Relaxed crystal structures

AgGaSeS (Cc), relaxed in HSE06:
{"group": "Cc", "cell": {"a": 8.341, "b": 8.346, "c": 6.746, "beta": 127.22}, "sites": [["Ag", "4a", 0, 0.1389, 0], ["Ga", "4a", 0.0164, 0.3799, 0.5018], ["Se", "4a", 0.1536, 0.139, 0.749], ["S", "4a", 0.1189, 0.3977, 0.2536]]}

LaGaSe2 (Pm), relaxed in HSE06:
{"group": "Pm", "cell": {"a": 4.211, "b": 4.262, "c": 5.866, "beta": 109.94}, "sites": [["La", "1a", 0, 0, 0], ["Ga", "1b", 0.3238, 0.5, 0.4146], ["Se", "1a", 0.7141, 0, 0.4219], ["Se", "1b", 0.4381, 0.5, 0.8588]]}

LaGaSe2 (R-3m), relaxed in HSE06:
{"group": "R-3m", "cell": {"a": 4.354, "c": 21.711}, "sites": [["Ga", "3a", 0, 0, 0], ["La", "3b", 0, 0, 0.5], ["Se", "6c", 0, 0, 0.2436]]}

CuGaSnSe4 (I-4), relaxed in HSE06:
{"group": "I-4", "cell": {"a": 5.66, "c": 11.112}, "sites": [["Cu", "2a", 0, 0, 0], ["Ga", "2b", 0, 0, 0.5], ["Sn", "2c", 0, 0.5, 0.25], ["Se", "8g", 0.2343, 0.2703, 0.8745]]}

CuGaSeS (I212121), relaxed in HSE06:
{"group": "I2_12_12_1", "cell": {"a": 5.477, "b": 5.528, "c": 10.833}, "sites": [["Cu", "4c", 0, 0.25, 0.111], ["Ga", "4c", 0, 0.25, 0.6217], ["Se", "4a", 0.7549, 0, 0.25], ["S", "4b", 0.25, 0.9892, 0]]}

Cu2GaAlSe4 (I-4), relaxed in HSE06:
{"group": "I-4", "cell": {"a": 5.645, "c": 11.07}, "sites": [["Cu", "2a", 0, 0, 0], ["Cu", "2c", 0, 0.5, 0.25], ["Ga", "2b", 0, 0, 0.5], ["Al", "2d", 0, 0.5, 0.75], ["Se", "8g", 0.2484, 0.2541, 0.8741]]}

AgGa2AsSe2 (I-4m2), relaxed in HSE06:
{"group": "I-4m2", "cell": {"a": 3.999, "c": 18.348}, "sites": [["Ag", "2a", 0, 0, 0], ["Ga", "4e", 0, 0, 0.327], ["As", "2c", 0, 0.5, 0.25], ["Se", "4f", 0, 0.5, 0.5956]]}

CuGaSeS (Cc), relaxed in HSE06:
{"group": "Cc", "cell": {"a": 7.79, "b": 7.793, "c": 6.629, "beta": 125.43}, "sites": [["Cu", "4a", 0, 0.1393, 0], ["Ga", "4a", 0.019, 0.3804, 0.5007], ["Se", "4a", 0.1385, 0.1238, 0.7501], ["S", "4a", 0.1357, 0.3793, 0.2507]]}
